Relaxed point defects in Nb12WO33 (C2)

Each is one defect in a periodic cell, named by the atoms that it adds and removes. Nearby atoms may have rearranged, and its site needn't be the most stable one. Unless it was free, the lattice is the bulk crystal's, which may come from another functional.

Sn in place of one Nb atom (Nb35O99SnW3, charge +2, atomic moments summing to 0.8 μB), loosely relaxed in r2SCAN:
138
Lattice="0 11.466 0 -11.2161 5.733 -0.0148 1.3762 5.733 14.8926" pbc="T T T"
W 0 0.956 0
W -11.199 10.526 -0.003
W -11.208 14.344 -0.014
O -3.432 1.9 0.108
O -3.43 5.741 0.146
O -3.439 9.582 0.088
O -9.733 13.369 0.222
O -9.74 5.726 0.262
O -9.737 9.54 0.257
Nb -3.396 3.783 0.697
Nb -3.415 7.675 0.675
Nb -3.402 11.466 0.669
O -5.203 7.673 1.211
O -5.23 11.47 1.175
O -5.187 3.825 1.26
O -0.274 1.944 1.449
O -0.24 5.784 1.461
O -7.206 9.525 1.49
O -0.248 9.588 1.462
O -7.208 13.351 1.455
O -7.153 5.678 1.591
Nb -7.042 11.414 1.887
Nb -6.997 7.581 2.042
Nb -6.97 15.189 2.087
O -2.573 3.84 2.326
O -2.598 7.708 2.314
O -2.666 11.485 2.33
O -8.935 7.651 2.566
O -8.916 11.481 2.574
O -8.9 15.307 2.61
O 0.088 3.851 3.43
Nb -10.58 7.684 3.402
O 0.091 7.677 3.444
Nb -10.563 11.509 3.44
O 0.061 11.495 3.42
Nb -10.566 15.332 3.424
O -6.398 7.658 3.74
O -6.4 11.478 3.677
O -6.358 14.851 3.777
O -1.531 5.754 4.027
O -1.54 9.576 4.039
O -1.54 13.391 4.024
Nb -2.022 3.822 4.298
Nb -2.035 7.65 4.271
Nb -2.02 11.471 4.319
O -3.775 7.562 4.848
O -3.774 15.17 4.849
O -3.776 11.403 4.91
O -10.028 7.673 5.172
O -9.974 11.502 5.179
O -10.028 15.351 5.185
O -5.749 5.548 5.265
Nb -5.708 11.223 5.41
Nb -5.614 7.326 5.638
O -5.631 9.416 5.578
Nb -5.589 14.993 5.692
O -1.208 3.861 6.024
O -1.239 7.674 6.034
O -1.225 11.503 6.039
O -5.446 13.171 6.031
O -7.49 7.565 6.325
O -7.487 15.16 6.307
O -7.451 11.42 6.368
Nb -9.179 15.294 7.019
Nb -9.196 19.118 6.991
O -9.72 9.586 7.148
Nb -9.171 11.486 7.058
O -9.745 13.405 7.145
O -9.727 17.225 7.161
O -4.934 15.615 7.423
O -4.913 7.212 7.451
O -4.9 10.965 7.562
O -0.144 5.79 7.76
O -0.117 9.591 7.758
O -0.158 13.411 7.765
Nb -0.652 3.88 7.879
Nb -0.693 7.714 7.865
Nb -0.663 11.503 7.909
O -4.641 9.838 8.295
O -2.419 7.92 8.579
O -2.369 11.397 8.598
O -2.355 15.416 8.581
O -8.601 11.509 8.881
O -8.616 15.326 8.864
O -8.614 19.152 8.86
O -4.315 13.43 9.036
Nb -4.24 7.473 9.219
Nb -4.262 15.264 9.152
Sn -4.135 11.567 9.49
O 0.152 7.669 9.713
O 0.174 11.521 9.737
O 0.189 15.334 9.716
O -4.068 17.234 9.72
O -6.015 7.96 9.972
O -6.055 15.411 10.045
O -6.032 11.446 10.075
Nb -7.787 11.546 10.633
Nb -7.809 15.384 10.599
Nb -7.79 19.225 10.558
O -8.274 13.433 10.847
O -8.257 17.28 10.844
O -8.296 9.622 10.864
O -3.495 8.092 11.09
O -3.462 15.076 11.116
O -3.396 11.262 11.251
Nb 0.736 7.719 11.459
O -9.893 11.531 11.462
Nb 0.757 11.553 11.493
O -9.908 15.352 11.451
Nb 0.737 15.366 11.478
O -9.884 19.18 11.46
O -0.921 7.67 12.287
O -0.88 11.521 12.346
O -0.911 15.315 12.306
O -7.204 19.123 12.525
O -7.207 11.467 12.589
O -7.25 15.264 12.564
Nb -2.865 7.714 12.77
Nb -2.86 15.305 12.802
Nb -2.792 11.474 12.982
O -2.709 17.235 13.217
O -2.611 9.555 13.444
O -9.582 13.418 13.431
O -2.642 13.387 13.387
O -9.544 17.241 13.433
O -9.572 21.082 13.436
O -4.632 19.116 13.644
O -4.618 11.466 13.719
O -4.646 15.272 13.66
Nb -6.421 11.41 14.239
Nb -6.433 15.211 14.195
Nb -6.427 19.094 14.175
O -0.089 9.569 14.647
O -0.094 13.383 14.636
O -0.107 17.194 14.634
O -6.411 17.171 14.746
O -6.41 13.332 14.782
O -6.402 20.993 14.782
